Relaxed structures: P63/mcm Y5Ge3(10-10) on Fm-3m TaN(100)

2 cells of Y5Ge3(10-10) on 12 of TaN(100), with [1-210] along [010]; the film is strained by +3.6% and +2.6% in the plane and −1.5% along its normal. The learned potential PET-MAD placed the film on the substrate, for up to three pairs of terminations. DFT then relaxed up to 6 Å on each side of the interface, with the rest of the substrate held and the rest of the film rigid, and the same atoms of each slab alone.

The interface (24 Ge, 72 N, 72 Ta and 40 Y atoms), relaxed in r2SCAN+rVV10:
208
Lattice="-6.2063 6.2063 0 -9.3095 -9.3095 0 0 0 40.32" pbc="T T F"
N -9.587 -6.307 7.061
N -6.484 -6.307 7.061
N -12.69 -3.204 7.061
N -9.587 -3.204 7.061
N -6.484 -3.204 7.061
N -3.381 -3.204 7.061
N -9.587 -0.101 7.061
N -6.484 -0.101 7.061
N -3.381 -0.101 7.061
N -0.277 -0.101 7.061
N -6.484 3.003 7.061
N -3.381 3.003 7.061
Ta -8.037 -7.862 7.423
Ta -11.14 -4.759 7.423
Ta -8.037 -4.759 7.423
Ta -4.934 -4.759 7.423
Ta -11.14 -1.656 7.423
Ta -8.037 -1.656 7.423
Ta -4.934 -1.656 7.423
Ta -1.831 -1.655 7.423
Ta -8.037 1.448 7.423
Ta -4.934 1.448 7.423
Ta -1.831 1.448 7.423
Ta -4.934 4.551 7.423
Ta -9.547 -6.285 9.348
Ta -6.444 -6.285 9.348
Ta -12.65 -3.182 9.348
Ta -9.547 -3.182 9.348
Ta -6.444 -3.182 9.348
Ta -3.341 -3.182 9.348
Ta -9.547 -0.079 9.348
Ta -6.444 -0.079 9.348
Ta -3.341 -0.079 9.348
Ta -0.238 -0.079 9.348
Ta -6.444 3.025 9.348
Ta -3.341 3.025 9.348
N -7.995 -7.833 9.599
N -11.098 -4.73 9.599
N -7.995 -4.73 9.599
N -4.892 -4.73 9.599
N -11.098 -1.627 9.599
N -7.995 -1.627 9.599
N -4.892 -1.627 9.599
N -1.789 -1.627 9.599
N -7.995 1.476 9.599
N -4.892 1.476 9.599
N -1.789 1.476 9.599
N -4.892 4.579 9.599
N -9.61 -6.299 11.603
N -6.507 -6.299 11.603
N -12.714 -3.196 11.603
N -9.61 -3.196 11.603
N -6.507 -3.196 11.603
N -3.404 -3.196 11.603
N -9.61 -0.093 11.603
N -6.507 -0.093 11.603
N -3.404 -0.093 11.603
N -0.301 -0.093 11.603
N -6.507 3.011 11.603
N -3.404 3.011 11.603
Ta -8.05 -7.848 11.814
Ta -11.154 -4.745 11.814
Ta -8.05 -4.745 11.814
Ta -4.947 -4.745 11.814
Ta -11.154 -1.641 11.814
Ta -8.05 -1.641 11.814
Ta -4.947 -1.641 11.814
Ta -1.844 -1.641 11.814
Ta -8.05 1.462 11.814
Ta -4.947 1.462 11.814
Ta -1.844 1.462 11.814
Ta -4.947 4.565 11.814
Ta -9.503 -6.165 13.799
Ta -9.534 -3.331 13.798
Ta -3.401 -3.348 13.816
Ta -12.629 -3.072 13.806
Ta -6.44 -3.084 13.813
Ta -12.648 -0.237 13.811
Ta -6.454 -0.214 13.812
Ta -9.561 0.045 13.816
Ta -3.374 0.009 13.811
Ta -3.364 2.854 13.8
Ta -6.437 3.177 13.811
Ta -6.458 5.945 13.802
N -8.115 -7.882 14.016
N -11.21 -4.774 14.018
N -10.967 -1.658 14.05
N -1.953 -1.666 14.04
N -8.113 -1.642 14.019
N -1.668 1.446 13.965
N -7.884 1.481 13.983
N -5.043 1.46 14.038
N -4.75 4.568 14.027
N -7.858 -4.752 14.065
N -5.04 -4.77 14.084
N -4.803 -1.651 14.059
N -9.538 -6.191 15.991
N -9.514 -3.316 16.043
N -0.235 -0.187 16.029
N -9.558 0.016 16.03
N -3.393 2.901 16.009
N -6.506 3.096 16.022
N -6.444 -6.431 16.064
N -3.43 -3.302 16.052
N -12.67 -3.123 16.091
N -6.525 -0.202 16.074
N -3.394 0 16.066
Ta -1.699 1.436 16.135
Ta -8.079 -7.851 16.232
Ta -11.155 -4.727 16.221
N -6.471 -3.099 16.16
Ta -8.16 -1.654 16.241
Ta -1.949 -1.665 16.25
Ta -7.986 1.478 16.181
Ta -4.86 4.536 16.227
Ta -7.905 -4.753 16.307
Ta -5.027 -4.768 16.339
Ta -10.991 -1.644 16.273
Ta -4.848 -1.642 16.303
Ta -5.051 1.414 16.266
Ta -9.552 -6.487 18.134
Ta -3.146 3.122 18.098
Ta -9.73 -3.133 18.248
Ta -0.354 -0.204 18.178
Ta -3.229 -0.044 18.246
Ta -6.394 2.94 18.19
Ta -6.542 -6.215 18.327
Ta -12.633 -3.392 18.28
Ta -3.272 -3.041 18.299
N -8.03 -1.587 18.346
Ta -9.782 -0.128 18.272
Ta -6.454 0.125 18.277
N -8.117 1.48 18.333
Ta -6.504 -3.336 18.418
N -4.98 -1.574 18.439
N -1.772 1.435 18.393
N -10.946 -4.814 18.546
N -8.17 -4.748 18.488
N -14.227 -1.818 18.457
N -11.319 -1.665 18.482
N -4.743 1.544 18.46
N -4.875 4.456 18.533
N -4.872 -4.672 18.591
N -1.725 -1.697 18.581
Y -9.178 -4.964 20.646
Y -8.235 -1.415 20.652
Y -4.854 -1.292 20.728
Y -4.458 2.499 20.655
Y -14.656 -2.31 20.846
Y -11.451 -1.474 20.86
Y -10.179 1.621 20.904
Y -7.665 4.174 20.962
Ge -2.243 0.755 21.528
Ge -6.714 0.929 21.481
Ge -12.205 -4.116 21.573
Ge -6.681 -3.591 21.581
Ge -4.993 4.232 23.031
Ge -8.357 -6.611 23.133
Ge -3.597 -2.168 23.203
Ge -9.783 -0.66 23.152
Y -11.328 -6.229 23.445
Y -9.177 -3.614 23.63
Y -4.449 0.861 23.661
Y -6.7 -1.472 23.751
Y -8.068 1.903 24.044
Y -5.713 -5.005 24.079
Y -0.982 -0.315 24.146
Y -12.726 -2.575 24.18
Y -8.671 -6.508 25.975
Ge -10.947 -4.239 25.975
Ge -7.273 -3.264 25.973
Y -4.016 -1.853 25.975
Y -9.549 -0.995 25.974
Ge -6.292 0.415 25.975
Ge -2.618 1.391 25.973
Y -4.894 3.66 25.974
Y -5.594 -4.941 27.737
Y -12.629 -2.564 27.738
Y -0.94 -0.286 27.737
Y -7.975 2.091 27.738
Y -11.437 -6.082 28.361
Y -9.111 -3.754 28.366
Y -6.782 -1.427 28.361
Y -4.457 0.901 28.366
Ge -8.44 -6.83 28.814
Ge -3.785 -2.175 28.814
Ge -9.779 -0.678 28.813
Ge -5.125 3.977 28.813
Ge -6.757 -3.789 30.478
Ge -11.448 -3.713 30.481
Ge -6.793 0.942 30.481
Ge -2.102 0.866 30.478
Y -12.215 -0.65 30.595
Y -7.56 4.005 30.595
Y -14.536 -2.986 30.875
Y -9.881 1.669 30.875
Y -9.516 -5.705 31.43
Y -8.709 -1.812 31.431
Y -4.862 -1.05 31.43
Y -4.054 2.842 31.431
Ge -7.812 -7.23 33.008
Ge -3.157 -2.575 33.008
Ge -10.409 -0.287 33.011
Ge -5.754 4.368 33.011
Y -6.367 -4.655 33.26
Y -11.853 -2.854 33.264
Y -1.713 0 33.26
Y -7.198 1.801 33.264

The strained slab of P63/mcm Y5Ge3(10-10) alone (24 Ge and 40 Y atoms), relaxed in r2SCAN+rVV10:
64
Lattice="-6.2063 6.2063 0 -9.3095 -9.3095 0 0 0 25.6" pbc="T T F"
Y -9.361 -5.46 6.475
Y -8.695 -1.471 6.474
Y -4.706 -0.805 6.476
Y -4.037 3.188 6.474
Y -14.835 -2.747 6.964
Y -12.191 -0.736 6.972
Y -10.178 1.906 6.965
Y -7.533 3.915 6.973
Ge -11.594 -3.715 7.239
Ge -6.949 -3.702 7.237
Ge -6.942 0.938 7.24
Ge -2.295 0.953 7.237
Ge -8.41 -6.656 8.968
Ge -3.755 -2.001 8.968
Ge -9.887 -0.515 8.968
Ge -5.231 4.141 8.967
Y -11.442 -6.039 9.387
Y -9.276 -3.551 9.379
Y -6.787 -1.384 9.386
Y -4.622 1.105 9.377
Y -5.785 -4.903 9.987
Y -12.8 -2.555 9.988
Y -1.131 -0.249 9.987
Y -8.146 2.1 9.989
Y -8.786 -6.417 11.799
Ge -11.062 -4.149 11.799
Ge -7.388 -3.173 11.797
Y -4.131 -1.762 11.799
Y -9.664 -0.904 11.798
Ge -6.407 0.506 11.799
Ge -2.733 1.481 11.797
Y -5.009 3.751 11.798
Y -5.709 -4.85 13.561
Y -12.744 -2.474 13.562
Y -1.055 -0.196 13.561
Y -8.09 2.181 13.562
Y -11.552 -5.991 14.185
Y -9.226 -3.663 14.19
Y -6.897 -1.336 14.185
Y -4.572 0.991 14.19
Ge -8.555 -6.739 14.638
Ge -3.9 -2.084 14.638
Ge -9.894 -0.588 14.637
Ge -5.24 4.067 14.637
Ge -6.872 -3.698 16.302
Ge -11.563 -3.623 16.305
Ge -6.908 1.032 16.305
Ge -2.217 0.956 16.302
Y -12.329 -0.56 16.419
Y -7.675 4.095 16.419
Y -14.651 -2.895 16.699
Y -9.996 1.759 16.699
Y -9.631 -5.615 17.254
Y -8.824 -1.722 17.255
Y -4.977 -0.96 17.254
Y -4.169 2.933 17.255
Ge -7.927 -7.14 18.832
Ge -3.272 -2.485 18.832
Ge -10.524 -0.196 18.835
Ge -5.869 4.458 18.835
Y -6.482 -4.564 19.084
Y -11.968 -2.763 19.089
Y -1.828 0.09 19.084
Y -7.313 1.892 19.089

The interface (24 Ge, 72 N, 72 Ta and 40 Y atoms), relaxed in r2SCAN+rVV10:
208
Lattice="-6.2063 6.2063 0 -9.3095 -9.3095 0 0 0 40.32" pbc="T T F"
N -9.587 -6.307 7.006
N -6.484 -6.307 7.006
N -12.69 -3.204 7.006
N -9.587 -3.204 7.006
N -6.484 -3.204 7.006
N -3.381 -3.204 7.006
N -9.587 -0.101 7.006
N -6.484 -0.101 7.006
N -3.381 -0.101 7.006
N -0.277 -0.101 7.006
N -6.484 3.003 7.006
N -3.381 3.003 7.006
Ta -8.037 -7.862 7.367
Ta -11.14 -4.759 7.367
Ta -8.037 -4.759 7.367
Ta -4.934 -4.759 7.367
Ta -11.14 -1.656 7.367
Ta -8.037 -1.656 7.367
Ta -4.934 -1.656 7.367
Ta -1.831 -1.655 7.367
Ta -8.037 1.448 7.367
Ta -4.934 1.448 7.367
Ta -1.831 1.448 7.367
Ta -4.934 4.551 7.367
Ta -9.547 -6.285 9.293
Ta -6.444 -6.285 9.293
Ta -12.65 -3.182 9.293
Ta -9.547 -3.182 9.293
Ta -6.444 -3.182 9.293
Ta -3.341 -3.182 9.293
Ta -9.547 -0.079 9.293
Ta -6.444 -0.079 9.293
Ta -3.341 -0.079 9.293
Ta -0.238 -0.079 9.293
Ta -6.444 3.025 9.293
Ta -3.341 3.025 9.293
N -7.995 -7.833 9.544
N -11.098 -4.73 9.544
N -7.995 -4.73 9.544
N -4.892 -4.73 9.544
N -11.098 -1.627 9.544
N -7.995 -1.627 9.544
N -4.892 -1.627 9.544
N -1.789 -1.627 9.544
N -7.995 1.476 9.544
N -4.892 1.476 9.544
N -1.789 1.476 9.544
N -4.892 4.579 9.544
N -9.61 -6.299 11.547
N -6.507 -6.299 11.547
N -12.714 -3.196 11.547
N -9.61 -3.196 11.547
N -6.507 -3.196 11.547
N -3.404 -3.196 11.547
N -9.61 -0.093 11.547
N -6.507 -0.093 11.547
N -3.404 -0.093 11.547
N -0.301 -0.093 11.547
N -6.507 3.011 11.547
N -3.404 3.011 11.547
Ta -8.05 -7.848 11.758
Ta -11.154 -4.745 11.758
Ta -8.05 -4.745 11.758
Ta -4.947 -4.745 11.758
Ta -11.154 -1.641 11.758
Ta -8.05 -1.641 11.758
Ta -4.947 -1.641 11.758
Ta -1.844 -1.641 11.758
Ta -8.05 1.462 11.758
Ta -4.947 1.462 11.758
Ta -1.844 1.462 11.758
Ta -4.947 4.565 11.758
Ta -12.503 -3.244 13.745
Ta -6.296 2.921 13.731
Ta -9.417 -6.299 13.783
Ta -6.594 -6.283 13.792
Ta -3.5 -3.279 13.762
Ta -9.706 -3.218 13.78
Ta -6.364 -3.154 13.754
N -14.221 -1.839 13.826
Ta -0.407 -0.161 13.797
Ta -6.514 -0.125 13.754
Ta -3.194 -0.117 13.772
Ta -9.515 -0.049 13.756
Ta -3.418 2.965 13.762
N -8.064 -1.714 13.931
N -8.018 4.328 13.854
N -4.891 4.624 13.927
N -11.092 -4.893 14.022
N -8.008 -4.593 13.989
N -4.847 -1.571 14.008
N -11.133 -1.535 13.974
N -4.844 1.31 14.014
N -7.984 1.508 13.996
N -1.756 1.556 13.983
N -4.985 -4.832 14.073
Ta -8.003 -7.717 15.924
N -3.428 3.037 15.933
N -9.643 -6.303 16.016
N -6.391 -6.294 16.033
N -9.51 -3.195 15.982
N -3.298 -3.234 16.008
N -12.688 -3.143 15.956
N -6.51 -3.137 16.043
Ta -1.744 -1.59 15.972
N -6.402 -0.164 15.961
N -9.642 -0.086 16.006
N -3.321 -0.084 16.01
N -0.263 0.033 15.958
N -6.469 2.96 15.997
Ta -8.033 -1.532 16.14
Ta -4.939 4.608 16.133
Ta -8.018 -4.793 16.221
Ta -11.14 -4.74 16.247
Ta -11.117 -1.661 16.225
Ta -8.031 1.385 16.233
Ta -4.907 1.413 16.24
Ta -4.949 -4.717 16.328
Ta -4.843 -1.674 16.262
Ta -1.868 1.503 16.263
N -7.992 -7.927 18.001
N -1.714 -1.683 18.075
Ta -6.202 5.869 18.139
Ta -12.753 -3.375 18.228
Ta -9.913 -3.175 18.234
N -8.108 -1.591 18.173
Ta -6.531 0.201 18.236
Ta -6.342 3.01 18.177
Ta -9.378 -6.249 18.268
Ta -6.626 -6.232 18.292
Ta -6.424 -3.233 18.283
Ta -3.459 -3.058 18.298
Ta -3.405 -0.321 18.264
Ta -9.613 0.084 18.319
Ta -3.111 2.766 18.302
N -4.724 4.27 18.265
N -8.124 -4.463 18.397
N -11.294 -1.574 18.428
N -5.193 -1.548 18.441
N -1.585 1.218 18.375
N -11.124 -4.906 18.518
N -4.756 1.424 18.487
N -8.087 1.655 18.479
N -4.986 -4.696 18.705
Ge -8.09 -6.467 20.678
Ge -14.102 -3.897 20.687
Ge -3.189 -1.57 20.691
Ge -9.208 -0.444 20.801
Y -1.137 0.729 20.782
Y -11.312 -5.189 20.94
Y -8.428 -3.517 20.851
Y -6.135 -1.241 20.891
Y -4.462 1.578 20.863
Y -11.752 -1.832 20.963
Y -7.861 2.097 20.996
Y -5.119 -4.557 21.171
Ge -10.484 -3.626 23.314
Ge -6.833 -2.855 23.331
Ge -6.016 0.882 23.307
Ge -2.32 1.943 23.262
Y -4.713 4.112 23.277
Y -8.345 -5.972 23.352
Y -3.632 -1.309 23.365
Y -9.063 -0.621 23.405
Y -5.202 -4.466 25.023
Y -12.187 -2.064 25.041
Y -7.619 2.538 25.035
Y -0.672 0.249 25.056
Y -11.074 -5.584 25.692
Y -8.748 -3.256 25.697
Y -6.419 -0.929 25.692
Y -4.094 1.399 25.697
Ge -8.017 -6.31 26.167
Ge -3.363 -1.655 26.167
Ge -9.476 -0.198 26.165
Ge -4.821 4.456 26.165
Ge -6.37 -3.299 27.675
Ge -11.124 -3.214 27.675
Ge -6.469 1.441 27.675
Ge -1.716 1.355 27.675
Y -14.181 -2.48 28.146
Y -11.851 -0.153 28.143
Y -9.526 2.175 28.146
Y -7.196 4.501 28.143
Y -9.175 -5.164 28.778
Y -8.327 -1.35 28.777
Y -4.52 -0.509 28.778
Y -3.672 3.305 28.777
Ge -7.528 -6.795 30.532
Y -6.086 -3.604 30.51
Y -11.417 -2.911 30.511
Ge -2.873 -2.14 30.532
Ge -9.967 0.285 30.533
Y -1.431 1.051 30.51
Y -6.762 1.744 30.511
Ge -5.312 4.94 30.533
Y -9.242 -5.127 32.475
Y -8.289 -1.418 32.464
Y -4.587 -0.472 32.475
Y -3.634 3.236 32.464
Y -14.173 -2.481 32.825
Y -11.853 -0.146 32.844
Y -9.519 2.174 32.825
Y -7.199 4.509 32.844
Ge -6.212 -3.441 33.314
Ge -11.257 -3.051 33.311
Ge -1.557 1.214 33.314
Ge -6.602 1.604 33.311

The strained slab of P63/mcm Y5Ge3(10-10) alone (24 Ge and 40 Y atoms), relaxed in r2SCAN+rVV10:
64
Lattice="-6.2063 6.2063 0 -9.3095 -9.3095 0 0 0 25.92" pbc="T T F"
Ge -8.076 -5.855 6.554
Ge -13.846 -4.732 6.555
Ge -3.421 -1.201 6.555
Ge -9.193 -0.078 6.555
Y -11.034 -5.506 7.086
Y -8.846 -3.04 7.055
Y -6.379 -0.852 7.082
Y -4.193 1.616 7.057
Y -5.415 -4.569 7.397
Y -12.567 -2.076 7.401
Y -0.761 0.084 7.397
Y -7.912 2.577 7.402
Y -8.351 -5.919 9.356
Ge -10.682 -3.593 9.355
Ge -6.944 -2.697 9.354
Y -3.699 -1.264 9.356
Y -9.271 -0.371 9.354
Ge -6.028 1.061 9.355
Ge -2.289 1.957 9.354
Y -4.616 4.286 9.354
Y -5.271 -4.302 11.086
Y -12.3 -1.934 11.088
Y -0.617 0.352 11.086
Y -7.646 2.72 11.088
Y -11.127 -5.462 11.731
Y -8.802 -3.134 11.736
Y -6.473 -0.807 11.731
Y -4.147 1.521 11.736
Ge -8.071 -6.188 12.206
Ge -3.416 -1.533 12.206
Ge -9.53 -0.076 12.204
Ge -4.875 4.579 12.204
Ge -6.424 -3.177 13.713
Ge -11.178 -3.091 13.714
Ge -1.769 1.478 13.713
Ge -6.523 1.564 13.714
Y -14.234 -2.357 14.185
Y -11.904 -0.031 14.182
Y -9.579 2.297 14.185
Y -7.25 4.624 14.182
Y -9.228 -5.042 14.817
Y -8.381 -1.227 14.816
Y -4.574 -0.387 14.817
Y -3.726 3.427 14.816
Y -6.139 -3.482 16.549
Y -11.471 -2.789 16.549
Y -1.485 1.173 16.549
Y -6.816 1.866 16.549
Ge -7.582 -6.672 16.571
Ge -2.927 -2.017 16.571
Ge -10.021 0.408 16.572
Ge -5.366 5.062 16.572
Y -9.296 -5.004 18.513
Y -8.342 -1.296 18.502
Y -4.641 -0.35 18.513
Y -3.688 3.359 18.502
Y -14.227 -2.358 18.864
Y -11.907 -0.023 18.883
Y -9.572 2.296 18.864
Y -7.252 4.631 18.883
Ge -11.311 -2.928 19.349
Ge -6.656 1.726 19.349
Ge -6.266 -3.318 19.352
Ge -1.611 1.336 19.352

The interface (24 Ge, 72 N, 72 Ta and 40 Y atoms), relaxed in r2SCAN+rVV10:
208
Lattice="-6.2063 6.2063 0 -9.3095 -9.3095 0 0 0 40.32" pbc="T T F"
N -9.587 -6.307 7.034
N -6.484 -6.307 7.034
N -12.69 -3.204 7.034
N -9.587 -3.204 7.034
N -6.484 -3.204 7.034
N -3.381 -3.204 7.034
N -9.587 -0.101 7.034
N -6.484 -0.101 7.034
N -3.381 -0.101 7.034
N -0.277 -0.101 7.034
N -6.484 3.003 7.034
N -3.381 3.003 7.034
Ta -8.037 -7.862 7.395
Ta -11.14 -4.759 7.395
Ta -8.037 -4.759 7.395
Ta -4.934 -4.759 7.395
Ta -11.14 -1.656 7.395
Ta -8.037 -1.656 7.395
Ta -4.934 -1.656 7.395
Ta -1.831 -1.655 7.395
Ta -8.037 1.448 7.395
Ta -4.934 1.448 7.395
Ta -1.831 1.448 7.395
Ta -4.934 4.551 7.395
Ta -9.547 -6.285 9.32
Ta -6.444 -6.285 9.32
Ta -12.65 -3.182 9.32
Ta -9.547 -3.182 9.32
Ta -6.444 -3.182 9.32
Ta -3.341 -3.182 9.32
Ta -9.547 -0.079 9.32
Ta -6.444 -0.079 9.32
Ta -3.341 -0.079 9.32
Ta -0.238 -0.079 9.32
Ta -6.444 3.025 9.32
Ta -3.341 3.025 9.32
N -7.995 -7.833 9.571
N -11.098 -4.73 9.571
N -7.995 -4.73 9.571
N -4.892 -4.73 9.571
N -11.098 -1.627 9.571
N -7.995 -1.627 9.571
N -4.892 -1.627 9.571
N -1.789 -1.627 9.571
N -7.995 1.476 9.571
N -4.892 1.476 9.571
N -1.789 1.476 9.571
N -4.892 4.579 9.571
N -9.61 -6.299 11.575
N -6.507 -6.299 11.575
N -12.714 -3.196 11.575
N -9.61 -3.196 11.575
N -6.507 -3.196 11.575
N -3.404 -3.196 11.575
N -9.61 -0.093 11.575
N -6.507 -0.093 11.575
N -3.404 -0.093 11.575
N -0.301 -0.093 11.575
N -6.507 3.011 11.575
N -3.404 3.011 11.575
Ta -8.05 -7.848 11.786
Ta -11.154 -4.745 11.786
Ta -8.05 -4.745 11.786
Ta -4.947 -4.745 11.786
Ta -11.154 -1.641 11.786
Ta -8.05 -1.641 11.786
Ta -4.947 -1.641 11.786
Ta -1.844 -1.641 11.786
Ta -8.05 1.462 11.786
Ta -4.947 1.462 11.786
Ta -1.844 1.462 11.786
Ta -4.947 4.565 11.786
Ta -9.722 -6.307 13.812
Ta -6.378 -6.245 13.782
Ta -12.836 -3.207 13.802
Ta -9.437 -3.16 13.782
Ta -6.609 -3.238 13.786
Ta -3.212 -3.212 13.769
Ta -3.538 -0.156 13.79
Ta -9.693 -0.101 13.79
Ta -6.32 -0.078 13.797
Ta -6.564 2.983 13.788
Ta -3.208 3.045 13.788
Ta -6.302 6.097 13.791
N -1.843 1.266 13.854
N -8.027 -7.718 14.014
N -8.07 -4.861 14.026
N -11.107 -4.58 14
N -4.902 -4.628 14.012
N -4.944 -1.821 13.965
N -11.171 -1.749 13.953
N -7.988 -1.516 14.021
N -1.789 -1.536 13.995
N -8 1.324 13.994
N -4.867 1.589 13.983
N -4.914 4.413 14.032
N -6.358 -6.291 16.023
N -9.661 -6.234 16.028
N -9.43 -3.2 15.992
N -6.623 -3.216 16.013
N -3.295 -3.218 15.999
N -9.709 -0.058 16.038
N -3.422 -0.08 15.998
N -0.168 -0.029 16.04
Ta -1.791 1.49 15.959
N -12.799 -3.123 16.072
Ta -11.076 -1.693 16.149
N -6.356 -0.069 16.073
N -6.56 2.949 16.07
N -3.293 3.034 16.053
Ta -11.135 -4.609 16.204
Ta -4.969 -4.635 16.245
Ta -4.948 -1.801 16.154
Ta -1.775 -1.577 16.183
Ta -8.033 -1.54 16.249
Ta -8.078 1.324 16.21
Ta -4.903 1.544 16.193
Ta -8.006 -7.652 16.277
Ta -8.014 -4.859 16.308
Ta -4.924 4.473 16.253
N -1.831 1.48 18.044
Ta -9.808 -3.184 18.126
Ta -3.205 -3.178 18.129
Ta -6.338 -2.978 18.248
Ta -3.152 -0.224 18.184
Ta -0.398 -0.238 18.222
Ta -3.339 3.152 18.242
Ta -9.703 -6.285 18.274
Ta -12.629 -3.258 18.276
N -11.237 -1.544 18.312
N -4.749 -1.548 18.275
Ta -9.459 -0.226 18.29
Ta -6.54 -0.193 18.299
N -4.821 1.396 18.317
Ta -6.332 3.069 18.309
N -8.08 -7.877 18.395
Ta -6.566 -6.174 18.365
N -4.84 -4.74 18.384
N -7.946 1.45 18.391
N -11.149 -4.729 18.513
N -8.107 -4.584 18.454
N -8.087 -1.791 18.494
N -7.942 4.374 18.474
N -4.916 4.662 18.57
Y -8.333 -3.343 20.628
Y -4.53 1.219 20.644
Y -10.601 1.757 20.641
Y -14.482 -2.074 20.676
Ge -1.874 -0.121 20.728
Ge -10.775 -6.797 20.862
Ge -5.863 -1.865 20.909
Ge -6.867 -5.776 21.111
Y -12.248 -4.815 22.325
Y -6.716 3.794 22.32
Y -11.28 -1.234 22.37
Y -7.561 -0.13 22.383
Y -3.956 -1.435 23.044
Y -8.76 -5.99 23.235
Y -6.345 -3.722 23.312
Y -1.774 1.04 23.346
Ge -9.373 -3.013 23.503
Ge -14.139 -2.941 23.508
Ge -4.863 1.734 23.486
Ge -9.5 1.764 23.469
Ge -1.653 -1.462 25.045
Ge -6.298 -6.163 25.087
Ge -11.116 -5.907 25.089
Ge -6.372 -1.251 25.055
Y -11.795 -2.931 25.531
Y -9.47 -0.603 25.534
Y -7.141 1.723 25.531
Y -4.816 4.052 25.534
Y -9.106 -7.95 26.16
Y -8.278 -4.117 26.159
Y -4.451 -3.295 26.16
Y -3.623 0.538 26.159
Y -11.356 -5.685 27.924
Ge -13.632 -3.417 27.923
Ge -9.958 -2.441 27.922
Y -6.701 -1.03 27.924
Y -12.234 -0.172 27.922
Ge -8.977 1.238 27.923
Ge -5.303 2.214 27.922
Y -7.579 4.483 27.922
Y -9.113 -7.947 29.677
Y -8.279 -4.12 29.678
Y -4.459 -3.293 29.677
Y -3.624 0.535 29.678
Y -11.797 -2.926 30.316
Y -9.46 -0.605 30.31
Y -7.142 1.729 30.316
Y -4.806 4.05 30.31
Ge -6.31 -6.073 30.761
Ge -11.059 -5.981 30.761
Ge -1.656 -1.418 30.761
Ge -6.404 -1.327 30.761
Ge -9.438 -2.962 32.442
Ge -14.153 -2.914 32.443
Ge -9.498 1.741 32.443
Ge -4.783 1.693 32.442
Y -8.68 -6.043 32.656
Y -6.376 -3.697 32.666
Y -4.026 -1.389 32.656
Y -1.722 0.957 32.666
Y -12.141 -4.886 33.219
Y -11.415 -0.946 33.215
Y -7.486 -0.231 33.219
Y -6.761 3.709 33.215

The strained slab of P63/mcm Y5Ge3(10-10) alone (24 Ge and 40 Y atoms), relaxed in r2SCAN+rVV10:
64
Lattice="-6.2063 6.2063 0 -9.3095 -9.3095 0 0 0 25.92" pbc="T T F"
Y -8.209 -8.168 6.617
Y -4.49 0.641 6.618
Y -8.822 -3.758 6.672
Y -3.877 -3.772 6.672
Ge -10.401 -6.406 6.909
Ge -6.714 -5.631 6.94
Ge -5.986 -1.899 6.941
Ge -2.301 -1.125 6.909
Y -12.099 -4.875 8.509
Y -6.814 3.545 8.507
Y -11.378 -1.065 8.56
Y -7.531 -0.261 8.56
Y -1.692 0.886 8.995
Y -6.349 -3.766 9.218
Y -8.674 -6.071 9.3
Y -4.031 -1.455 9.3
Ge -14.107 -2.916 9.421
Ge -4.796 1.597 9.421
Ge -9.42 -3.037 9.486
Ge -9.485 1.715 9.487
Ge -11.111 -6.083 11.13
Ge -1.591 -1.449 11.129
Ge -6.266 -6.14 11.16
Ge -6.437 -1.391 11.161
Y -11.779 -2.989 11.588
Y -9.454 -0.661 11.591
Y -7.125 1.666 11.588
Y -4.8 3.994 11.591
Y -9.09 -8.007 12.217
Y -8.262 -4.175 12.216
Y -4.436 -3.352 12.217
Y -3.608 0.48 12.216
Y -11.34 -5.742 13.98
Ge -13.616 -3.474 13.98
Ge -9.942 -2.498 13.979
Y -6.685 -1.088 13.98
Y -12.218 -0.229 13.979
Ge -8.961 1.181 13.98
Ge -5.287 2.156 13.979
Y -7.563 4.425 13.979
Y -9.098 -8.005 15.734
Y -8.263 -4.177 15.734
Y -4.443 -3.35 15.734
Y -3.608 0.477 15.734
Y -11.781 -2.984 16.373
Y -9.445 -0.663 16.367
Y -7.126 1.671 16.373
Y -4.79 3.992 16.367
Ge -6.295 -6.131 16.818
Ge -11.043 -6.039 16.818
Ge -1.64 -1.476 16.818
Ge -6.388 -1.384 16.818
Ge -14.137 -2.971 18.5
Ge -9.422 -3.019 18.499
Ge -4.768 1.636 18.499
Ge -9.482 1.684 18.5
Y -8.664 -6.101 18.713
Y -6.361 -3.755 18.723
Y -4.01 -1.446 18.713
Y -1.706 0.9 18.723
Y -12.125 -4.943 19.276
Y -11.399 -1.004 19.272
Y -7.471 -0.289 19.276
Y -6.745 3.651 19.272
